Relaxed surfaces of Ni3In2O8 (C2/m)

Miller indices refer to the conventional cell with roughly a = 10.4 Å, b = 5.8 Å, c = 4.9 Å, beta = 109.8°. A slab's termination, or an adsorbate's site, needn't be the most stable one. Unless it was free, the lattice is the bulk crystal's, which may come from another functional.

A (31-1) slab (16 In, 24 Ni and 64 O atoms), relaxed in r2SCAN:
104
Lattice="10.0357 0 0 1.5176 9.8895 0 0 0 24.8643" pbc="T T F"
O 7.106 3.249 7.23
O 2.847 8.194 7.23
O 8.246 0.729 7.319
O 3.987 5.673 7.319
O 4.679 1.95 7.533
O 10.455 6.894 7.533
Ni 6.562 1.562 7.595
Ni 2.303 6.507 7.595
O 1.661 4.805 7.886
O 7.438 9.75 7.886
Ni 4.144 0.316 8.207
In 3.815 3.751 8.182
Ni 9.921 5.261 8.207
In 9.592 8.696 8.182
In 9.827 1.511 8.411
In 5.568 6.456 8.411
O 2.203 0.776 8.488
O 7.98 5.721 8.488
O 9.325 3.538 8.737
O 5.066 8.483 8.737
Ni 7.452 3.882 8.883
Ni 3.193 8.827 8.883
O 5.684 4.415 9.121
O 11.461 9.36 9.121
O 7.176 2.145 9.41
O 2.917 7.09 9.41
O 2.898 3.118 9.965
O 8.675 8.062 9.965
O 4.2 0.73 10.141
O 9.976 5.675 10.141
Ni 2.454 1.345 10.306
Ni 8.23 6.29 10.306
O 0.608 1.759 10.388
O 6.385 6.704 10.388
O 7.767 4.521 10.714
O 3.508 9.466 10.714
In 6.045 1.414 11.018
In 9.784 3.613 11.012
In 1.786 6.359 11.018
In 5.525 8.558 11.012
Ni 5.796 4.891 11.06
Ni 1.537 9.836 11.06
O 8.121 0.459 11.365
O 3.862 5.404 11.365
O 5.062 3.155 11.705
Ni 3.268 3.648 11.721
O 10.839 8.1 11.705
Ni 9.045 8.592 11.721
O 1.534 4.341 11.856
O 7.311 9.286 11.856
O 2.753 1.889 12.068
O 8.53 6.833 12.068
O 8.912 2.823 12.797
O 4.653 7.768 12.797
O 0.096 0.371 13.008
O 5.872 5.315 13.008
Ni 8.397 1.064 13.143
Ni 4.138 6.009 13.143
O 6.604 1.557 13.159
O 2.345 6.502 13.159
O 3.545 4.253 13.499
O 9.322 9.198 13.499
In 5.621 3.298 13.846
Ni 1.611 4.765 13.804
In 1.362 8.243 13.846
Ni 7.388 9.71 13.804
In 1.881 1.099 13.852
In 7.658 6.043 13.852
O 3.898 0.191 14.151
O 9.675 5.136 14.151
O 1.022 2.953 14.476
O 6.798 7.898 14.476
Ni 9.212 3.367 14.558
Ni 4.953 8.311 14.558
O 7.466 3.982 14.723
O 3.207 8.927 14.723
O 8.767 1.594 14.899
O 4.508 6.539 14.899
O 4.49 2.567 15.454
O 10.266 7.511 15.454
O 5.981 0.297 15.743
O 1.722 5.242 15.743
Ni 4.214 0.83 15.981
Ni 9.99 5.774 15.981
O 2.34 1.174 16.127
O 8.117 6.119 16.127
O 9.462 3.936 16.376
O 5.203 8.881 16.376
In 1.838 3.201 16.453
In 7.615 8.146 16.453
In 7.85 0.961 16.682
Ni 7.522 4.396 16.658
In 3.591 5.906 16.682
Ni 3.263 9.34 16.658
O 5.746 4.851 16.978
O 11.522 9.796 16.978
O 6.987 2.762 17.331
Ni 5.104 3.15 17.269
O 2.728 7.707 17.331
Ni 10.88 8.094 17.269
O 3.419 3.983 17.545
O 9.196 8.928 17.545
O 4.56 1.463 17.635
O 10.337 6.408 17.635

A (110) slab (8 In, 12 Ni and 32 O atoms), relaxed in r2SCAN:
52
Lattice="5.0105 0 0 1.7153 5.6331 0 0 0 33.0198" pbc="T T F"
O 1.742 0.583 7.271
O 5.898 3.178 7.533
In 1.786 5.202 7.848
Ni 2.343 2.118 7.985
O 3.99 1.284 8.534
O 3.16 3.699 8.685
Ni 4.964 2.894 9.125
O 5.906 4.424 9.77
O 1.67 2.02 9.893
Ni 2.458 3.597 10.424
In 3.213 0.544 10.503
O 4.025 2.637 10.765
O 3.136 5.205 11.067
O 1.838 3.464 12.171
O 4.277 0.454 12.335
In 5.033 2.502 12.656
Ni 2.492 5.073 12.81
O 1.519 1.025 13.542
O 3.999 4.186 13.452
Ni 3.288 0.175 14.047
O 4.299 1.798 14.624
O 1.762 4.959 14.56
Ni 0.786 0.91 15.292
In 3.272 3.466 15.425
O 4 5.53 15.746
O 1.473 2.497 15.996
O 5.118 0.757 17.024
O 4.306 3.356 17.273
In 5.034 5.42 17.594
Ni 0.794 2.344 17.727
O 2.292 1.456 18.395
O 1.534 3.927 18.46
Ni 3.302 3.079 18.973
O 5.071 2.228 19.477
O 4.307 4.701 19.567
Ni 5.813 3.814 20.209
In 1.557 0.751 20.363
O 2.312 2.799 20.684
O 6.467 5.422 20.849
O 5.169 3.681 21.952
O 2.565 0.616 22.255
In 3.377 2.709 22.517
Ni 5.847 5.289 22.595
O 4.92 1.233 23.126
O 2.399 4.462 23.248
Ni 1.626 0.359 23.894
O 5.146 5.187 24.335
O 2.6 1.969 24.485
Ni 4.248 1.134 25.035
In 1.509 3.683 25.17
O 0.692 0.074 25.485
O 4.849 2.669 25.75

A (001) slab (12 In, 18 Ni and 48 O atoms), relaxed in r2SCAN with the first 26 atoms held:
78
Lattice="5.8885 0 0 -0.3328 9.9997 0 0 0 27.2477" pbc="T T F"
In 2.951 4.904 11.894
In -0.16 9.904 11.894
O 2.365 0.2 12.049
O 3.858 2.886 12.049
O 5.143 5.2 12.049
O 0.747 7.886 12.049
Ni 5.697 3.378 12.628
Ni 2.586 8.378 12.628
O 0.363 1.556 13.207
O 1.648 3.87 13.207
O 3.141 6.556 13.207
O 4.426 8.869 13.207
In 2.555 1.852 13.362
In 5.333 6.852 13.362
O 5.394 3.547 14.626
O 2.283 8.546 14.626
O 4.003 1.047 14.69
O 0.893 6.047 14.69
Ni 5.725 1.709 14.99
Ni 1.241 4.237 14.99
Ni 2.614 6.708 14.99
Ni 4.018 9.236 14.99
O 2.962 4.898 15.29
O -0.149 9.898 15.29
O 1.571 2.398 15.354
O 4.349 7.398 15.354
O 2.444 3.701 7.446
O 5.222 8.701 7.446
O 0.924 0.959 7.492
O 3.702 5.959 7.492
In 4.805 0.59 7.876
In 1.694 5.59 7.876
Ni 4.134 4.232 7.966
Ni 1.024 9.232 7.966
O 4.676 2.53 8.416
O -0.017 4.664 8.419
O 1.566 7.53 8.416
O 2.761 9.664 8.419
In 1.147 2.643 8.738
In 3.924 7.643 8.738
O 3.728 4.278 9.919
O 0.617 9.278 9.919
O 2.551 1.849 10.036
O 5.329 6.849 10.036
Ni 2.851 0.047 10.272
Ni 4.237 2.545 10.264
Ni 5.629 5.047 10.272
Ni 1.126 7.545 10.264
O 4.777 0.761 10.366
O 1.666 5.761 10.366
O 0.08 3.214 10.586
O 2.858 8.214 10.586
In 4.432 4.08 16.539
In 1.321 9.08 16.539
O 5.413 2.064 16.821
O 0.775 4.315 16.818
O 2.302 7.064 16.821
O 3.553 9.315 16.818
Ni 1.293 2.554 17.268
Ni 4.071 7.553 17.268
O 1.816 0.827 17.672
O 3.033 3.024 17.673
O 4.593 5.826 17.672
O -0.077 8.024 17.673
In 3.978 1.063 18.209
In 0.867 6.063 18.209
O 0.936 2.75 19.071
O 3.714 7.75 19.071
O 5.397 0.274 19.453
O 2.286 5.274 19.453
Ni 1.227 0.933 19.589
Ni 2.636 3.467 19.59
Ni 4.005 5.933 19.589
Ni 5.414 8.467 19.59
O 2.913 1.656 19.995
O 4.254 4.184 20.005
O -0.198 6.656 19.995
O 1.143 9.184 20.005

A (201) slab (16 In, 24 Ni and 64 O atoms), relaxed in r2SCAN with the first 38 atoms held:
104
Lattice="8.7732 0 0 3.729 10.8146 0 0 0 26.0674" pbc="T T F"
O 8.549 3.102 11.444
O 10.413 8.51 11.444
O 7.65 0.387 11.497
O 9.514 5.795 11.497
In 1.779 2.412 11.592
In 3.643 7.819 11.592
Ni 7.007 2.139 11.872
Ni 7.929 4.812 11.872
Ni 8.871 7.546 11.872
Ni 9.793 10.219 11.872
O 5.421 1.156 12.246
In 4.384 4.539 12.151
O 7.286 6.563 12.246
In 6.248 9.946 12.151
O 6.387 3.848 12.299
O 8.251 9.255 12.299
O 1.49 0.886 13.034
O 2.492 3.791 13.034
O 3.355 6.293 13.034
O 4.356 9.199 13.034
Ni 8.456 0.109 13.338
Ni 10.321 5.517 13.338
O 7.512 1.835 13.641
O 8.513 4.74 13.641
O 9.376 7.242 13.641
O 10.378 10.147 13.641
O 3.617 1.778 14.376
O 4.582 4.47 14.429
O 5.482 7.185 14.376
O 6.447 9.877 14.429
In 5.62 1.087 14.524
In 7.484 6.495 14.524
Ni 2.075 0.814 14.803
Ni 2.997 3.487 14.803
Ni 3.939 6.221 14.803
Ni 4.861 8.895 14.803
In 8.225 3.214 15.083
In 10.089 8.621 15.083
O 2.315 3.509 7.28
O 4.18 8.916 7.28
Ni 9.486 3.088 7.785
O 8.509 4.614 7.807
Ni 11.35 8.495 7.785
O 10.373 10.022 7.807
O 7.891 2.192 7.969
O 9.756 7.6 7.969
O 4.71 4.376 8.349
O 6.574 9.783 8.349
O 3.843 1.643 8.568
O 5.707 7.05 8.568
In 6.691 3.787 8.664
In 8.555 9.195 8.664
Ni 2.295 0.644 8.928
Ni 3.18 3.38 8.865
Ni 4.159 6.051 8.928
Ni 5.045 8.787 8.865
In 7.531 0.531 9.179
In 9.395 5.938 9.179
O 1.612 2.369 9.291
O 2.587 5.118 9.34
O 3.477 7.776 9.291
O 4.451 10.525 9.34
O 6.304 2.212 10.13
O 7.35 5.201 10.137
O 8.169 7.619 10.13
O 9.215 10.608 10.137
Ni 4.607 1.443 10.409
Ni 6.472 6.85 10.409
O 3.752 3.098 10.695
O 5.616 8.505 10.695
O 2.944 0.683 10.8
O 4.808 6.09 10.8
O 2.356 5.255 15.198
O 4.221 10.662 15.198
O 1.469 2.507 15.251
O 3.333 7.914 15.251
O 6.202 2.555 15.906
O 7.144 4.974 15.876
O 8.066 7.962 15.906
O 9.009 10.381 15.876
Ni 5.407 4.18 16.248
Ni 7.272 9.587 16.248
O 2.736 0.419 16.477
O 4.6 5.827 16.477
O 3.535 3.48 16.712
O 5.4 8.887 16.712
O 8.38 3.152 17.348
O 10.244 8.56 17.348
In 0.756 0.038 17.443
In 2.621 5.445 17.443
O 7.524 0.434 17.626
O 9.388 5.842 17.626
Ni 7.766 4.879 17.737
Ni 9.63 10.286 17.737
Ni 6.838 2.2 17.764
Ni 8.702 7.608 17.764
In 3.44 1.746 17.965
O 6.167 3.952 18.035
In 5.304 7.153 17.965
O 8.032 9.36 18.035
O 5.368 1.194 18.363
O 7.233 6.601 18.363
O 1.741 1.135 18.85
O 3.606 6.543 18.85
